Relaxed crystal structures

MoAlGe (F222), relaxed in r2SCAN:
{"group": "F222", "cell": {"a": 8.417, "b": 4.845, "c": 8.826}, "sites": [["Mo", "4a", 0, 0, 0], ["Mo", "4c", 0.25, 0.25, 0.25], ["Al", "8e", 0.3357, 0, 0], ["Ge", "8j", 0.5873, 0.25, 0.25]]}
